Relaxed crystal structures

Y4N2Te2S (C2/m), relaxed in r2SCAN+rVV10:
{"group": "C2/m", "cell": {"a": 13.802, "b": 4.009, "c": 10.481, "beta": 131.98}, "sites": [["Y", "4i", 0.242, 0, 0.3632], ["Y", "4i", 0.4482, 0, 0.1385], ["N", "4i", 0.3477, 0, 0.6418], ["Te", "4i", 0.1528, 0, 0.7575], ["S", "2a", 0, 0, 0]]}

Y2Te2S (Fddd), relaxed in r2SCAN+rVV10:
{"group": "Fddd", "origin": 2, "cell": {"a": 10.94, "b": 8.922, "c": 25.482}, "sites": [["Y", "16g", 0.125, 0.125, 0.0454], ["Y", "16g", 0.125, 0.125, 0.3778], ["S", "16f", 0.125, 0.3298, 0.125], ["Te", "32h", 0.1522, 0.3853, 0.457]]}

Cu2CdGeTe2S2 (Fmm2), relaxed in r2SCAN+rVV10:
{"group": "Fmm2", "cell": {"a": 8.203, "b": 8.247, "c": 11.157}, "sites": [["Cu", "8b", 0.25, 0.25, 0], ["Cd", "4a", 0, 0, 0.2035], ["Ge", "4a", 0, 0, 0.716], ["Te", "8c", 0, 0.2598, 0.3626], ["S", "8d", 0.2223, 0, 0.5908]]}
